Relaxed structures from a DFT study of a vacancy of Se next to a vacancy of W in WSe2 (P63/mmc); 2H polytype, at the measured lattice

They can include metastable forms, forms that only their symmetry keeps from distorting, and reference structures, such as a clean host or a free molecule. Many lattices were held, and may come from another functional. Learned potentials proposed many of the starting structures, and made any amorphous part.

A supercell with the defect (79 Se and 39 W atoms), relaxed in r2SCAN:
118
Lattice="6.564 -11.3692 0 3.282 0 12.96 -11.487 -8.5269 0" pbc="T T T"
Se -3.281 -18.947 1.56
Se -4.922 -16.107 1.569
Se -1.641 -16.106 1.572
Se -6.567 -13.26 1.572
Se -3.284 -13.263 1.574
Se -0.002 -13.265 1.575
Se 3.285 -13.263 1.571
Se -8.2 -10.422 1.567
Se -4.925 -10.421 1.576
Se -1.644 -10.423 1.576
Se 1.638 -10.422 1.576
Se 4.923 -10.426 1.568
Se -6.563 -7.581 1.573
Se -3.284 -7.58 1.575
Se -0.001 -7.579 1.574
Se 3.282 -7.578 1.573
Se -4.922 -4.737 1.572
Se -1.642 -4.736 1.565
Se 1.643 -4.736 1.567
Se -0.003 -1.893 1.558
W -4.921 -18.003 3.235
W -1.642 -18.003 3.238
W -6.563 -15.157 3.239
W -3.282 -15.159 3.241
W 0 -15.16 3.242
W -8.207 -12.314 3.244
W -4.926 -12.315 3.243
W -1.643 -12.317 3.244
W 1.642 -12.317 3.241
W 4.926 -12.318 3.24
W -9.844 -9.474 3.227
W -6.566 -9.473 3.246
W -3.284 -9.474 3.245
W -0.001 -9.474 3.243
W 3.282 -9.475 3.238
W -4.925 -6.631 3.243
W -1.641 -6.628 3.24
W 1.641 -6.628 3.24
W -3.28 -3.789 3.239
W 0.001 -3.788 3.232
Se -3.281 -18.957 4.904
Se -4.923 -16.109 4.906
Se -1.642 -16.111 4.91
Se -6.567 -13.264 4.913
Se -3.286 -13.264 4.912
Se 0 -13.265 4.911
Se 3.284 -13.264 4.908
Se -8.212 -10.418 4.914
Se -4.925 -10.42 4.916
Se -1.642 -10.422 4.913
Se 1.642 -10.422 4.91
Se 4.925 -10.422 4.903
Se -6.567 -7.578 4.914
Se -3.282 -7.577 4.91
Se 0 -7.576 4.909
Se 3.283 -7.578 4.906
Se -4.921 -4.735 4.91
Se -1.636 -4.732 4.908
Se 1.639 -4.733 4.911
Se 0.009 -1.893 4.903
Se -3.286 -15.173 8.049
Se 3.309 -15.138 8.048
Se 4.943 -12.297 8.002
Se 0.018 -9.484 8.049
Se 3.279 -9.497 8.048
Se 6.562 -9.525 7.999
Se -3.211 -9.433 8.038
Se 1.649 -6.671 8.034
Se 4.941 -6.703 8.038
Se -4.87 -6.59 8.039
Se -1.693 -18.117 8.107
Se -0.017 -15.188 8.054
Se -4.975 -12.28 8.099
Se -1.653 -12.329 8.052
Se 1.636 -12.338 8.052
Se -6.481 -9.42 8.067
Se -1.597 -6.582 8.052
Se 3.292 -3.867 8.07
Se 0.085 -3.672 8.104
W -1.67 -16.135 9.72
W 1.666 -16.084 9.72
W -3.298 -13.272 9.72
W -0.01 -13.285 9.72
W 3.303 -13.25 9.72
W 6.545 -13.03 9.721
W 7.998 -10.526 9.72
W -1.615 -10.428 9.72
W 1.645 -10.444 9.72
W 4.936 -10.438 9.72
W -4.852 -10.312 9.721
W 0.02 -7.586 9.72
W 3.291 -7.609 9.72
W 6.58 -7.631 9.72
W -6.473 -7.543 9.719
W -3.233 -7.546 9.72
W 1.664 -4.814 9.722
W 4.872 -4.841 9.718
W -1.612 -4.683 9.72
Se 2.376 -1.371 9.721
Se -1.692 -18.116 11.332
Se -4.975 -12.281 11.34
Se 0.085 -3.672 11.338
Se -3.286 -15.173 11.39
Se -0.016 -15.188 11.386
Se 3.309 -15.136 11.392
Se -1.652 -12.329 11.388
Se 1.636 -12.338 11.388
Se 4.942 -12.297 11.438
Se 0.018 -9.484 11.39
Se 3.28 -9.498 11.392
Se 6.563 -9.525 11.441
Se -6.481 -9.421 11.373
Se -3.209 -9.434 11.402
Se 1.65 -6.673 11.407
Se 4.941 -6.702 11.402
Se -4.869 -6.59 11.402
Se -1.596 -6.582 11.388
Se 3.291 -3.869 11.373
